Relaxed structures from a DFT study of AlH(CH3)2F adsorbed on Al-terminated RuAl(100) precovered with 13.0 F per nm²

They can include metastable forms and reference structures, such as a clean host or a free molecule. Learned potentials proposed many of the starting structures, and made any amorphous part.

A slab (Al49C2F15H7Ru36), relaxed in rev-vdW-DF2 with the first 48 atoms held:
109
Lattice="10.7907 0 0 -4.1503 9.9606 0 0 0 27.5" pbc="T T F"
Al 0 0 6
Al 4.15 0.83 6
Al 8.3 1.66 6
Al 1.66 2.49 6
Al 5.81 3.32 6
Al -0.83 4.15 6
Al 3.32 4.98 6
Al 7.471 5.81 6
Al 0.83 6.64 6
Al 4.98 7.471 6
Al -1.66 8.3 6
Al 2.49 9.131 6
Ru 2.075 0.415 7.496
Ru 6.225 1.245 7.496
Ru -0.415 2.075 7.496
Ru 3.735 2.905 7.496
Ru 7.886 3.735 7.496
Ru 1.245 4.565 7.496
Ru 5.395 5.395 7.496
Ru -1.245 6.225 7.496
Ru 2.905 7.056 7.496
Ru 7.055 7.886 7.496
Ru 0.415 8.716 7.496
Ru 4.565 9.546 7.496
Al 0 0 8.993
Al 4.15 0.83 8.993
Al 8.3 1.66 8.993
Al 1.66 2.49 8.993
Al 5.81 3.32 8.993
Al -0.83 4.15 8.993
Al 3.32 4.98 8.993
Al 7.471 5.81 8.993
Al 0.83 6.64 8.993
Al 4.98 7.471 8.993
Al -1.66 8.3 8.993
Al 2.49 9.131 8.993
Ru 2.075 0.415 10.489
Ru 6.225 1.245 10.489
Ru -0.415 2.075 10.489
Ru 3.735 2.905 10.489
Ru 7.886 3.735 10.489
Ru 1.245 4.565 10.489
Ru 5.395 5.395 10.489
Ru -1.245 6.225 10.489
Ru 2.905 7.056 10.489
Ru 7.055 7.886 10.489
Ru 0.415 8.716 10.489
Ru 4.565 9.546 10.489
Al 0.026 0.049 11.944
Al -0.854 4.141 11.905
Al 0.818 6.691 11.908
Al 4.186 0.815 11.971
Al 8.303 1.626 11.983
Al 1.635 2.561 11.994
Al 5.838 3.3 11.994
Al 3.293 4.965 11.991
Al 7.49 5.803 12.017
Al 4.922 7.415 11.961
Al -1.654 8.28 12.032
Al 2.537 9.122 11.995
Ru 2.086 0.474 13.432
Ru 6.928 7.937 13.439
Ru 6.29 1.204 13.492
Ru -0.444 2.125 13.453
Ru 3.708 2.868 13.456
Ru 7.979 3.691 13.523
Ru 1.083 4.738 13.507
Ru 5.384 5.367 13.472
Ru -1.145 6.126 13.547
Ru 2.818 7.02 13.499
Ru 0.496 8.718 13.505
Ru 4.702 9.474 13.471
Al 5.796 3.305 14.842
Al 4.177 0.823 14.891
Al -1.765 8.347 14.91
Al 3.262 4.885 14.966
Al 7.415 5.865 14.996
Al 1.583 2.686 15.137
Al 0.269 0.184 15.235
Al 8.399 1.517 15.211
Al 2.699 9.025 15.201
Al 4.881 7.061 15.298
Al 0.593 7.022 15.447
Al -1.039 4.399 15.659
F 7.128 0.592 16.226
F 2.633 3.712 16.243
F 4.224 8.403 16.242
F -3.112 8.815 16.191
F 9.714 0.683 16.301
F 1.487 1.261 16.254
F 8.538 2.953 16.299
F 0.164 3.249 16.262
F 6.311 6.611 16.318
F 3.849 5.889 16.352
F -0.778 7.936 16.364
F 8.451 5.382 16.472
F 0.242 5.636 16.51
F 1.752 8.023 16.454
H 4.29 0.935 16.602
F 5.642 3.151 16.649
Al 4.912 1.984 17.933
H 2.435 2.459 18.557
H 7.329 1.492 18.713
H 3.415 3.923 18.74
H 2.234 9.957 18.708
C 6.332 1.075 18.919
C 3.422 2.83 18.868
H 3.533 2.619 19.944
H 6.137 1.192 19.997

A slab (Al49C2F15H7Ru36), relaxed in rev-vdW-DF2 with the first 48 atoms held:
109
Lattice="10.7907 0 0 -4.1503 9.9606 0 0 0 27.5" pbc="T T F"
Al 0 0 6
Al 4.15 0.83 6
Al 8.3 1.66 6
Al 1.66 2.49 6
Al 5.81 3.32 6
Al -0.83 4.15 6
Al 3.32 4.98 6
Al 7.471 5.81 6
Al 0.83 6.64 6
Al 4.98 7.471 6
Al -1.66 8.3 6
Al 2.49 9.131 6
Ru 2.075 0.415 7.496
Ru 6.225 1.245 7.496
Ru -0.415 2.075 7.496
Ru 3.735 2.905 7.496
Ru 7.886 3.735 7.496
Ru 1.245 4.565 7.496
Ru 5.395 5.395 7.496
Ru -1.245 6.225 7.496
Ru 2.905 7.056 7.496
Ru 7.055 7.886 7.496
Ru 0.415 8.716 7.496
Ru 4.565 9.546 7.496
Al 0 0 8.993
Al 4.15 0.83 8.993
Al 8.3 1.66 8.993
Al 1.66 2.49 8.993
Al 5.81 3.32 8.993
Al -0.83 4.15 8.993
Al 3.32 4.98 8.993
Al 7.471 5.81 8.993
Al 0.83 6.64 8.993
Al 4.98 7.471 8.993
Al -1.66 8.3 8.993
Al 2.49 9.131 8.993
Ru 2.075 0.415 10.489
Ru 6.225 1.245 10.489
Ru -0.415 2.075 10.489
Ru 3.735 2.905 10.489
Ru 7.886 3.735 10.489
Ru 1.245 4.565 10.489
Ru 5.395 5.395 10.489
Ru -1.245 6.225 10.489
Ru 2.905 7.056 10.489
Ru 7.055 7.886 10.489
Ru 0.415 8.716 10.489
Ru 4.565 9.546 10.489
Al 0.028 0.058 11.94
Al 8.301 1.623 11.945
Al -0.835 4.171 11.948
Al 0.813 6.673 11.944
Al 4.178 0.816 11.98
Al 1.643 2.526 12.012
Al 5.828 3.291 11.976
Al 3.317 4.956 11.975
Al 7.454 5.825 12.01
Al 4.927 7.416 11.996
Al -1.668 8.315 11.997
Al 2.538 9.102 12.012
Ru 7.94 3.678 13.432
Ru 2.077 0.432 13.453
Ru 6.302 1.2 13.484
Ru -0.516 2.128 13.495
Ru 3.766 2.88 13.462
Ru 1.172 4.657 13.474
Ru 5.4 5.316 13.51
Ru -1.242 6.256 13.462
Ru 2.826 6.971 13.5
Ru 6.924 7.978 13.467
Ru 0.477 8.715 13.5
Ru 4.713 9.544 13.485
Al 4.157 0.805 14.885
Al 1.704 2.57 14.926
Al 5.798 3.275 15.027
Al 3.253 4.854 15.013
Al 7.427 5.877 14.955
Al -1.757 8.37 14.971
Al 2.697 8.926 15.201
Al 0.252 0.22 15.296
Al -0.897 4.448 15.278
Al 0.61 6.91 15.344
Al 4.908 6.989 15.328
Al 8.442 1.615 15.477
F 7.273 2.863 16.12
F 7.102 0.451 16.216
F 2.369 3.746 16.201
F 1.15 1.535 16.297
F -1.097 2.978 16.27
F 8.486 5.216 16.272
F 6.387 6.642 16.33
F 4.204 8.306 16.252
F -3.003 8.949 16.285
F 9.625 0.527 16.399
F 0.29 5.417 16.361
F 3.899 5.803 16.401
F -0.773 7.749 16.35
F 1.729 7.894 16.419
H 4.157 0.85 16.601
F 4.987 3.264 16.711
Al 4.536 1.977 17.963
H 1.976 2.141 18.457
H 7.042 1.884 18.617
H 6.326 0.267 18.732
C 6.13 1.337 18.897
C 2.912 2.483 18.916
H 2.851 3.581 18.998
H 2.957 2.077 19.939
H 5.98 1.478 19.979

A slab (Al49C2F15H7Ru36), relaxed in rev-vdW-DF2 with the first 48 atoms held:
109
Lattice="10.7907 0 0 -4.1503 9.9606 0 0 0 27.5" pbc="T T F"
Al 0 0 6
Al 4.15 0.83 6
Al 8.3 1.66 6
Al 1.66 2.49 6
Al 5.81 3.32 6
Al -0.83 4.15 6
Al 3.32 4.98 6
Al 7.471 5.81 6
Al 0.83 6.64 6
Al 4.98 7.471 6
Al -1.66 8.3 6
Al 2.49 9.131 6
Ru 2.075 0.415 7.496
Ru 6.225 1.245 7.496
Ru -0.415 2.075 7.496
Ru 3.735 2.905 7.496
Ru 7.886 3.735 7.496
Ru 1.245 4.565 7.496
Ru 5.395 5.395 7.496
Ru -1.245 6.225 7.496
Ru 2.905 7.056 7.496
Ru 7.055 7.886 7.496
Ru 0.415 8.716 7.496
Ru 4.565 9.546 7.496
Al 0 0 8.993
Al 4.15 0.83 8.993
Al 8.3 1.66 8.993
Al 1.66 2.49 8.993
Al 5.81 3.32 8.993
Al -0.83 4.15 8.993
Al 3.32 4.98 8.993
Al 7.471 5.81 8.993
Al 0.83 6.64 8.993
Al 4.98 7.471 8.993
Al -1.66 8.3 8.993
Al 2.49 9.131 8.993
Ru 2.075 0.415 10.489
Ru 6.225 1.245 10.489
Ru -0.415 2.075 10.489
Ru 3.735 2.905 10.489
Ru 7.886 3.735 10.489
Ru 1.245 4.565 10.489
Ru 5.395 5.395 10.489
Ru -1.245 6.225 10.489
Ru 2.905 7.056 10.489
Ru 7.055 7.886 10.489
Ru 0.415 8.716 10.489
Ru 4.565 9.546 10.489
Al 1.667 2.524 11.93
Al -0.866 4.096 11.934
Al 4.997 7.434 11.94
Al 6.64 9.946 11.95
Al 4.134 0.854 11.982
Al 8.337 1.621 12.016
Al 5.777 3.339 11.976
Al 3.267 5.012 12.022
Al 7.483 5.798 12.001
Al 0.887 6.687 11.996
Al -1.648 8.291 12.011
Al 2.488 9.159 11.972
Ru 2.013 0.484 13.443
Ru 6.209 1.282 13.45
Ru -0.28 2.043 13.509
Ru 3.653 2.946 13.487
Ru 7.881 3.711 13.458
Ru 1.079 4.543 13.487
Ru 5.338 5.395 13.502
Ru -1.109 6.136 13.469
Ru 2.984 7.154 13.503
Ru 7.046 7.86 13.46
Ru 0.409 8.78 13.504
Ru 4.632 9.436 13.48
Al 8.285 1.57 14.92
Al 5.792 3.344 14.859
Al 4.175 0.858 15.031
Al 7.575 5.748 14.967
Al -1.619 8.245 14.954
Al 2.528 9.271 15.011
Al 3.098 5.193 15.192
Al -1.081 3.922 15.313
Al 0.896 7.133 15.341
Al 5.195 7.214 15.344
Al 6.709 9.69 15.282
Al 1.519 2.5 15.549
F 7.554 0.425 16.191
F 2.737 1.287 16.174
F 2.848 3.704 16.214
F 0.303 1.166 16.337
F 8.81 2.604 16.305
F -1.985 5.157 16.287
F 1.602 5.814 16.258
F 6.582 6.375 16.339
F -0.587 7.47 16.335
F -2.684 8.89 16.271
F 0.332 3.624 16.425
F 4.08 6.216 16.408
F 1.898 8.325 16.413
F 5.514 8.712 16.358
H 4.978 0.841 16.612
F 5.776 3.244 16.665
Al 5.336 1.933 17.955
H 7.869 1.818 18.505
H 2.856 1.83 18.714
H 3.416 3.513 18.689
H 7.074 0.282 18.884
C 6.947 1.376 18.907
C 3.72 2.48 18.916
H 6.858 1.676 19.963
H 3.92 2.427 19.998

A slab (Al49C2F15H7Ru36), relaxed in rev-vdW-DF2 with the first 48 atoms held:
109
Lattice="10.7907 0 0 -4.1503 9.9606 0 0 0 27.5" pbc="T T F"
Al 0 0 6
Al 4.15 0.83 6
Al 8.3 1.66 6
Al 1.66 2.49 6
Al 5.81 3.32 6
Al -0.83 4.15 6
Al 3.32 4.98 6
Al 7.471 5.81 6
Al 0.83 6.64 6
Al 4.98 7.471 6
Al -1.66 8.3 6
Al 2.49 9.131 6
Ru 2.075 0.415 7.496
Ru 6.225 1.245 7.496
Ru -0.415 2.075 7.496
Ru 3.735 2.905 7.496
Ru 7.886 3.735 7.496
Ru 1.245 4.565 7.496
Ru 5.395 5.395 7.496
Ru -1.245 6.225 7.496
Ru 2.905 7.056 7.496
Ru 7.055 7.886 7.496
Ru 0.415 8.716 7.496
Ru 4.565 9.546 7.496
Al 0 0 8.993
Al 4.15 0.83 8.993
Al 8.3 1.66 8.993
Al 1.66 2.49 8.993
Al 5.81 3.32 8.993
Al -0.83 4.15 8.993
Al 3.32 4.98 8.993
Al 7.471 5.81 8.993
Al 0.83 6.64 8.993
Al 4.98 7.471 8.993
Al -1.66 8.3 8.993
Al 2.49 9.131 8.993
Ru 2.075 0.415 10.489
Ru 6.225 1.245 10.489
Ru -0.415 2.075 10.489
Ru 3.735 2.905 10.489
Ru 7.886 3.735 10.489
Ru 1.245 4.565 10.489
Ru 5.395 5.395 10.489
Ru -1.245 6.225 10.489
Ru 2.905 7.056 10.489
Ru 7.055 7.886 10.489
Ru 0.415 8.716 10.489
Ru 4.565 9.546 10.489
Al 6.634 9.96 11.901
Al 4.105 0.866 12.022
Al 8.315 1.601 11.989
Al 1.69 2.52 11.972
Al 5.772 3.292 11.967
Al -0.83 4.145 11.987
Al 3.309 4.987 11.968
Al 7.42 5.834 12.008
Al 0.864 6.663 11.981
Al 5.008 7.409 11.987
Al -1.657 8.351 11.977
Al 2.53 9.114 11.99
Ru -0.363 2.022 13.446
Ru 7.857 3.697 13.391
Ru -1.263 6.283 13.407
Ru 1.948 0.466 13.492
Ru 6.225 1.224 13.454
Ru 1.239 4.591 13.454
Ru 5.328 5.278 13.54
Ru 2.971 7.042 13.509
Ru 7.072 7.997 13.505
Ru 0.423 8.742 13.451
Ru 4.702 9.431 13.521
Ru 3.717 2.971 13.568
Al 8.328 1.595 14.934
Al -0.906 4.19 14.916
Al 7.546 5.746 14.929
Al 2.516 9.112 14.894
Al 4.2 0.875 15.012
Al 0.733 6.73 14.991
Al 5.88 3.218 15.137
Al -1.505 8.452 15.23
Al 1.487 2.671 15.253
Al 3.05 5.149 15.338
Al 5.135 7.163 15.34
Al 6.542 9.883 15.654
F 7.31 2.463 16.157
F 8.705 4.921 16.151
F 9.406 1.063 16.333
F 1.111 1.231 16.32
F 0.105 3.54 16.258
F 2.68 3.62 16.32
F 1.64 5.965 16.331
F 6.59 6.376 16.299
F -0.561 7.261 16.256
F -2.954 8.723 16.329
F -0.721 9.78 16.278
F 5.379 8.594 16.416
H 4.888 1.556 16.483
F 4.09 6.153 16.46
F 2.463 9.141 16.581
F 5.366 3.783 16.814
Al 5.056 2.385 18.039
H 7.123 0.94 18.515
H 2.534 1.967 18.498
C 6.705 1.863 18.943
H 7.479 2.641 18.866
C 3.337 2.567 18.951
H 2.986 3.611 18.977
H 6.508 1.682 20.011
H 3.453 2.229 19.993

A slab (Al48F14Ru36), relaxed in rev-vdW-DF2 with the first 48 atoms held:
98
Lattice="10.7907 0 0 -4.1503 9.9606 0 0 0 27.5" pbc="T T F"
Al 0 0 6
Al 4.15 0.83 6
Al 8.3 1.66 6
Al 1.66 2.49 6
Al 5.81 3.32 6
Al -0.83 4.15 6
Al 3.32 4.98 6
Al 7.471 5.81 6
Al 0.83 6.64 6
Al 4.98 7.471 6
Al -1.66 8.3 6
Al 2.49 9.131 6
Ru 2.075 0.415 7.496
Ru 6.225 1.245 7.496
Ru -0.415 2.075 7.496
Ru 3.735 2.905 7.496
Ru 7.886 3.735 7.496
Ru 1.245 4.565 7.496
Ru 5.395 5.395 7.496
Ru -1.245 6.225 7.496
Ru 2.905 7.056 7.496
Ru 7.055 7.886 7.496
Ru 0.415 8.716 7.496
Ru 4.565 9.546 7.496
Al 0 0 8.993
Al 4.15 0.83 8.993
Al 8.3 1.66 8.993
Al 1.66 2.49 8.993
Al 5.81 3.32 8.993
Al -0.83 4.15 8.993
Al 3.32 4.98 8.993
Al 7.471 5.81 8.993
Al 0.83 6.64 8.993
Al 4.98 7.471 8.993
Al -1.66 8.3 8.993
Al 2.49 9.131 8.993
Ru 2.075 0.415 10.489
Ru 6.225 1.245 10.489
Ru -0.415 2.075 10.489
Ru 3.735 2.905 10.489
Ru 7.886 3.735 10.489
Ru 1.245 4.565 10.489
Ru 5.395 5.395 10.489
Ru -1.245 6.225 10.489
Ru 2.905 7.056 10.489
Ru 7.055 7.886 10.489
Ru 0.415 8.716 10.489
Ru 4.565 9.546 10.489
Al 0.014 0.048 11.939
Al -0.837 4.144 11.904
Al 0.824 6.683 11.908
Al 4.184 0.82 11.953
Al 8.303 1.622 11.973
Al 1.625 2.563 12.003
Al 5.837 3.302 11.97
Al 3.293 4.971 11.988
Al 7.49 5.803 12.014
Al 4.918 7.428 11.959
Al -1.66 8.276 12.027
Al 2.542 9.115 12
Ru 2.061 0.463 13.424
Ru 6.921 7.939 13.444
Ru 6.318 1.188 13.507
Ru -0.462 2.121 13.474
Ru 3.687 2.89 13.465
Ru 8.015 3.694 13.52
Ru 1.1 4.743 13.534
Ru 5.38 5.39 13.469
Ru -1.147 6.13 13.543
Ru 2.821 7.012 13.522
Ru 0.488 8.693 13.492
Ru 4.708 9.479 13.502
Al 4.176 0.818 14.694
Al 5.824 3.307 14.671
Al -1.773 8.338 14.909
Al 3.267 4.878 15.012
Al 7.42 5.863 14.995
Al 0.247 0.181 15.243
Al 1.562 2.708 15.174
Al 2.716 9.032 15.246
Al 8.372 1.496 15.278
Al 4.882 7.081 15.308
Al 0.605 6.997 15.435
Al -1.026 4.386 15.66
F 1.507 1.251 16.24
F -3.107 8.819 16.192
F 7.111 0.579 16.326
F 9.718 0.685 16.341
F 8.515 2.949 16.326
F 0.16 3.243 16.319
F 2.663 3.68 16.294
F 6.32 6.608 16.314
F -0.769 7.935 16.346
F 4.224 8.394 16.291
F 3.875 5.882 16.375
F 8.46 5.379 16.462
F 0.238 5.632 16.518
F 1.742 8.017 16.453
